Relaxed point defects in TbInNi4 (F-43m)

Each is one defect in a periodic cell, named by the atoms that it adds and removes. Nearby atoms may have rearranged, and its site needn't be the most stable one. Unless it was free, the lattice is the bulk crystal's, which may come from another functional.

One interstitial C atom (CIn4Ni16Tb4, net moment 0.7 μB), relaxed in r2SCAN with the lattice free:
25
Lattice="-7.0139 -0.0002 0.0002 7.0136 0.1663 -7.1127 7.0141 -7.1122 0.1659" pbc="T T T"
Tb 0.02 0.092 -7.046
Ni 7.912 -2.534 -6.153
Ni 6.197 -4.328 -6.14
Ni 2.71 -0.837 -6.117
Ni 11.469 -6.158 -6.002
In 5.287 -1.668 -5.286
In 8.857 -5.224 -5.203
Ni 2.71 -2.499 -4.455
Ni 4.455 -4.29 -4.405
Ni 0.899 -0.801 -4.419
Ni 6.197 -6.12 -4.267
Tb 0.02 -3.428 -3.526
Tb 3.575 -6.983 -3.323
Ni 2.713 -4.135 -2.819
Ni 4.455 -2.549 -2.664
Ni 7.919 -6.218 -2.558
Ni -0.817 -0.815 -2.626
In 1.843 -1.751 -1.73
C 2.187 -5.307 -1.647
In 5.507 -5.307 -1.647
Ni -0.817 -2.687 -0.834
Ni -2.558 -0.953 -0.796
Ni 0.905 -4.396 -0.736
Ni 2.713 -6.479 -0.475
Tb 3.575 -3.631 0.029
